Relaxed surfaces of CoSi2 (Fm-3m)

Miller indices refer to the conventional cell with roughly a = 5.3 Å. A slab's termination, or an adsorbate's site, needn't be the most stable one. Unless it was free, the lattice is the bulk crystal's, which may come from another functional.

A (111) slab (5 Co and 10 Si atoms), relaxed in r2SCAN:
15
Lattice="3.7582 0 0 -1.8791 3.2547 0 0 0 27.8286" pbc="T T F"
Si 1.879 1.085 7.118
Co 0 0 7.773
Si 0 2.17 8.555
Si 0 0 10.062
Co 0 2.17 10.853
Si 1.879 1.085 11.609
Si 0 2.17 13.158
Co 1.879 1.085 13.914
Si 0 0 14.671
Si 1.879 1.085 16.22
Co 0 0 16.975
Si 0 2.17 17.766
Si 0 0 19.273
Co 0 2.17 20.055
Si 1.879 1.085 20.711

A (331) slab (10 Co and 20 Si atoms), relaxed in r2SCAN:
30
Lattice="3.7582 0 0 1.8791 8.1909 0 0 0 25.6037" pbc="T T F"
Si 1.879 1.275 7.151
Co 1.879 8.135 7.31
Si 3.758 6.888 7.7
Si 3.758 4.264 8.296
Co 1.879 3.031 8.534
Si 3.758 1.696 8.803
Si 1.879 7.315 9.438
Co 3.758 6.029 9.788
Si 1.88 4.734 10.076
Si 1.879 2.159 10.655
Co 3.759 0.857 10.95
Si 3.759 7.774 11.276
Si 3.758 5.158 11.912
Co 1.879 3.864 12.204
Si 3.758 2.572 12.491
Si 3.758 0.015 13.112
Co 3.758 6.914 13.399
Si 1.879 5.619 13.691
Si 1.879 3.003 14.327
Co 3.758 1.73 14.653
Si 1.879 0.428 14.949
Si 3.758 6.043 15.527
Co 1.879 4.749 15.816
Si 3.758 3.463 16.166
Si 3.758 0.891 16.801
Co 3.758 7.746 17.07
Si 1.879 6.514 17.308
Si 1.879 3.889 17.904
Co 3.758 2.642 18.294
Si 1.88 1.311 18.453

A (110) slab (16 Co and 32 Si atoms), relaxed in r2SCAN:
48
Lattice="3.7582 0 0 0 10.6299 0 0 0 29.0529" pbc="T T F"
Co 0 5.315 7.022
Si 1.879 4.011 7.149
Si 1.879 6.619 7.149
Si 0 1.372 8.938
Co 1.879 2.616 8.891
Si 0 3.979 8.873
Si 0 6.651 8.873
Co 1.879 8.014 8.891
Si 0 9.258 8.938
Si 1.879 3.974 10.746
Co 0 5.315 10.75
Si 1.879 6.656 10.746
Co 0 0 10.782
Si 1.879 1.324 10.783
Si 1.879 9.306 10.783
Co 1.879 2.661 12.647
Si 0 3.992 12.634
Si 0 6.638 12.634
Co 1.879 7.969 12.647
Si 0 1.336 12.66
Si 0 9.294 12.66
Co 0 0 14.526
Si 1.879 1.328 14.533
Si 1.879 3.987 14.52
Co 0 5.315 14.527
Si 1.879 6.643 14.52
Si 1.879 9.302 14.533
Si 0 1.323 16.419
Co 1.879 2.654 16.405
Si 0 3.979 16.393
Si 0 6.651 16.393
Co 1.879 7.976 16.405
Si 0 9.307 16.419
Co 0 0 18.303
Si 1.879 1.341 18.307
Si 1.879 3.991 18.27
Co 0 5.315 18.271
Si 1.879 6.639 18.27
Si 1.879 9.289 18.307
Si 0 3.943 20.115
Si 0 6.687 20.115
Si 0 1.336 20.18
Co 1.879 2.699 20.162
Co 1.879 7.931 20.162
Si 0 9.294 20.18
Si 1.879 1.304 21.904
Si 1.879 9.326 21.904
Co 0 0 22.031
